Relaxed point defects in In3AlSb4 (P-43m)

Each is one defect in a periodic cell, named by the atoms that it adds and removes. Nearby atoms may have rearranged, and its site needn't be the most stable one. Unless it was free, the lattice is the bulk crystal's, which may come from another functional.

Zn in place of one In atom (Al12In35Sb48Zn, charge -1), relaxed in r2SCAN+rVV10:
96
Lattice="6.4271 12.8542 6.4271 6.4271 6.4271 -12.8542 -6.4271 12.8542 -6.4271" pbc="T T T"
Al 0.029 19.315 -19.236
Sb 1.448 20.939 -17.639
In 3.22 12.861 -16.058
In 0.002 16.079 -16.065
In 3.168 19.331 -16.107
Sb 1.564 17.744 -14.41
Sb 4.857 20.831 -14.405
Sb 4.864 27.246 -14.411
In -3.205 16.075 -12.861
In 3.213 16.06 -12.861
Al -0.024 19.307 -12.894
In 3.167 22.529 -12.907
Al 6.422 25.701 -12.85
In 3.264 9.678 -12.806
Al 0.012 12.847 -12.848
Al 6.408 12.808 -12.813
Sb 1.566 14.397 -11.294
Sb -1.543 17.74 -11.312
Sb 4.871 17.731 -11.301
Sb 1.549 20.836 -11.329
Sb 4.855 24.147 -11.316
Sb 7.976 27.264 -11.302
Sb 4.982 11.207 -11.197
In 3.261 12.81 -9.675
In 3.265 6.484 -9.603
In 0.02 9.641 -9.636
Zn 6.429 9.636 -9.638
In 9.596 12.813 -9.606
In -3.215 12.865 -9.628
In -0.003 16.059 -9.642
In 6.428 16.055 -9.64
In 3.206 19.293 -9.649
In 6.427 22.506 -9.638
In 3.214 25.715 -9.65
Sb 4.985 8.08 -8.069
Sb 7.875 11.209 -8.089
Sb 1.573 11.311 -7.981
Sb -1.56 14.418 -7.96
Sb 4.879 14.39 -7.977
Sb 1.553 17.734 -7.985
Sb 7.984 17.73 -7.985
Sb 4.879 20.832 -7.978
Sb 11.306 20.835 -7.959
Sb 1.55 24.157 -7.991
Sb 7.998 24.151 -7.97
Sb 4.884 27.257 -7.979
In 3.26 9.604 -6.478
Al 6.456 12.807 -6.466
Al 0.011 6.423 -6.427
In -3.214 9.649 -6.421
Al -0.002 12.841 -6.429
In -3.259 16.031 -6.385
In 3.22 16.059 -6.438
In 9.65 16.065 -6.422
Al -0.004 19.271 -6.418
Al 6.438 19.282 -6.421
In 3.217 22.497 -6.425
Sb 1.564 7.995 -4.897
Sb -1.566 11.316 -4.86
Sb 4.868 11.306 -4.892
Sb 1.546 14.411 -4.883
Sb 7.97 14.398 -4.899
Sb -1.578 17.733 -4.876
Sb 4.871 17.732 -4.876
Sb 11.293 17.747 -4.873
Sb 1.546 20.844 -4.874
Sb 7.997 20.839 -4.88
Sb 4.874 24.162 -4.862
In 0.004 3.215 -3.196
In 3.213 6.429 -3.223
In -0.001 9.632 -3.218
In 6.424 9.635 -3.228
In 3.219 12.855 -3.224
In -0.018 16.061 -3.217
In 6.445 16.068 -3.218
In 3.218 19.29 -3.21
In -0.004 22.496 -3.193
Sb 4.88 7.979 -1.551
Sb 1.554 11.309 -1.561
Sb 4.884 14.408 -1.555
Sb 1.547 17.73 -1.563
Sb 7.999 17.749 -1.57
Sb 1.565 4.886 -1.548
Sb -1.533 7.968 -1.535
Sb 4.883 20.843 -1.546
Sb 1.547 24.174 -1.541
In 3.208 9.635 0
Al 6.431 12.848 0.005
Al -0.005 12.855 -0.004
In 3.218 16.068 -0.004
Sb 1.555 7.97 1.546
Sb 1.549 14.413 1.549
Sb 7.979 14.418 1.548
Sb 4.868 11.303 1.557
Sb 4.876 17.732 1.555
In 3.221 12.869 3.222

One interstitial H atom (Al6HIn18Sb24, charge +1), loosely relaxed in r2SCAN+rVV10:
49
Lattice="6.4271 -6.4271 6.4271 6.4271 -6.4271 -6.4271 6.4271 12.8542 0" pbc="T T T"
H 7.197 -5.524 -5.654
Sb 11.258 4.823 -4.845
Sb 8.246 -4.594 -4.61
In 9.642 0.005 -3.218
In 12.856 3.179 -3.211
In 9.61 6.428 -3.221
In 9.718 -6.524 -3.145
In 6.342 -3.117 -3.118
Sb 4.885 1.534 -1.567
Sb 7.975 4.866 -1.556
Sb 14.382 4.859 -1.553
Sb 11.286 7.957 -1.557
Sb 11.322 -4.871 -1.536
Sb 14.4 -1.557 -1.547
Sb 7.991 -1.513 -1.519
Sb 11.293 1.546 -1.549
In 3.307 3.308 -0.089
Al 12.861 -6.431 0.017
In 9.644 -3.213 -0.004
In 16.039 -3.249 -0.019
Al 6.438 0.032 0.028
Al 12.839 -0.012 -0.002
In 9.641 3.217 -0.01
In 16.032 3.199 0.009
Al 6.432 6.437 -0.016
Al 12.848 6.425 0.003
In 9.64 9.616 0.009
Sb 11.277 -7.985 1.534
Sb 7.983 -4.874 1.532
Sb 4.889 -1.573 1.532
Sb 14.387 1.538 1.548
Sb 11.3 4.87 1.549
Sb 7.973 7.976 1.544
Sb 14.402 -4.884 1.562
Sb 11.299 -1.565 1.555
Sb 7.99 1.575 1.563
Sb 4.907 4.903 1.566
In 9.634 -6.411 3.19
In 6.446 -3.227 3.195
In 12.856 -3.215 3.208
In 9.638 -0.004 3.196
In 6.435 3.215 3.217
In 12.836 3.193 3.196
In 9.608 6.4 3.185
Sb 14.437 4.839 4.837
Sb 11.25 8.005 4.825
Sb 7.962 -1.543 4.858
Sb 11.292 1.544 4.864
Al 12.627 6.208 6.211

One interstitial H atom (Al6HIn18Sb24, charge -1), loosely relaxed in r2SCAN+rVV10:
49
Lattice="6.4271 -6.4271 6.4271 6.4271 -6.4271 -6.4271 6.4271 12.8542 0" pbc="T T T"
Sb 7.798 -5.04 -5.047
Sb 11.289 4.852 -4.71
In 9.572 -6.292 -3.271
In 6.557 -3.271 -3.257
In 12.888 -3.189 -3.184
In 9.643 0.033 -3.202
In 6.471 3.231 -3.178
In 12.92 3.211 -3.13
In 9.645 6.498 -3.147
Sb 11.287 -11.158 -1.58
Sb 11.305 -4.853 -1.556
Sb 1.687 -1.561 -1.575
Sb 8.036 -7.924 -1.526
Sb 4.923 -4.816 -1.522
Sb 8.003 -1.544 -1.544
Sb 14.457 -1.53 -1.54
Sb 4.889 1.621 -1.503
Sb 11.315 1.56 -1.514
Sb 8.003 4.909 -1.506
Al 6.438 -6.413 0.017
Al 12.856 -6.418 0.002
In 9.676 -3.183 0.02
Al 6.432 0.011 -0.001
Al 12.878 -0.013 0.007
In 9.678 3.25 0.041
Al 6.399 6.435 0.019
In 9.667 -9.57 0.058
In 3.266 -3.192 0.062
In 16.119 -3.165 0.053
In 3.149 3.161 0.13
Sb 14.434 1.555 1.538
Sb 7.969 7.997 1.549
Sb 11.365 -7.959 1.613
Sb 14.405 -4.857 1.553
Sb 8 -4.842 1.571
Sb 4.887 -1.488 1.609
Sb 11.332 -1.536 1.595
Sb 7.998 1.566 1.564
Sb 4.867 4.87 1.591
Sb 11.338 4.9 1.601
In 9.709 -6.359 3.219
In 6.492 -3.13 3.228
In 9.675 0.043 3.24
In 12.934 3.234 3.237
In 9.669 6.497 3.23
Sb 8.052 -1.52 4.922
Sb 11.332 1.596 4.893
H 11.372 4.961 5.001
Al 12.321 5.905 5.914

One interstitial H atom (Al6HIn18Sb24, atomic moments summing to 0.4 μB), loosely relaxed in r2SCAN+rVV10:
49
Lattice="6.4271 -6.4271 6.4271 6.4271 -6.4271 -6.4271 6.4271 12.8542 0" pbc="T T T"
H 7.212 -5.62 -5.68
Sb 11.25 4.813 -4.904
Sb 8.394 -4.448 -4.436
In 12.825 -3.21 -3.206
In 9.66 -0.021 -3.2
In 12.838 3.204 -3.234
In 9.637 6.41 -3.246
In 9.734 -6.487 -3.113
In 6.363 -3.114 -3.102
Sb 14.39 -1.568 -1.56
Sb 4.862 1.53 -1.565
Sb 7.976 4.876 -1.572
Sb 14.38 4.863 -1.559
Sb 11.283 7.958 -1.555
Sb 11.361 -4.891 -1.486
Sb 7.971 -1.486 -1.488
Sb 11.308 1.547 -1.55
In 3.296 3.299 -0.057
In 16.023 -3.265 -0.021
In 3.208 -3.203 -0.025
In 9.634 -3.22 -0.022
Al 12.844 -0.025 -0.006
In 9.638 3.217 -0.024
In 16.041 3.186 -0.024
Al 12.843 6.422 0.004
Al 6.443 6.462 -0.034
Al 12.888 -6.448 0.055
Al 6.428 0.058 0.053
Sb 11.278 -8.007 1.538
Sb 7.977 -4.872 1.538
Sb 4.874 -1.553 1.54
Sb 11.289 -1.572 1.55
Sb 14.4 1.52 1.526
Sb 4.923 4.925 1.539
Sb 11.288 4.865 1.544
Sb 7.965 8.008 1.513
Sb 14.417 -4.901 1.593
Sb 7.983 1.598 1.574
In 9.621 -6.439 3.188
In 6.409 -3.234 3.196
In 12.843 -3.224 3.213
In 9.616 -0.019 3.192
In 12.834 3.161 3.167
In 9.573 6.408 3.155
Sb 11.276 1.534 4.847
Sb 14.389 4.816 4.8
Sb 11.222 7.966 4.792
Sb 7.954 -1.566 4.861
Al 12.691 6.278 6.246
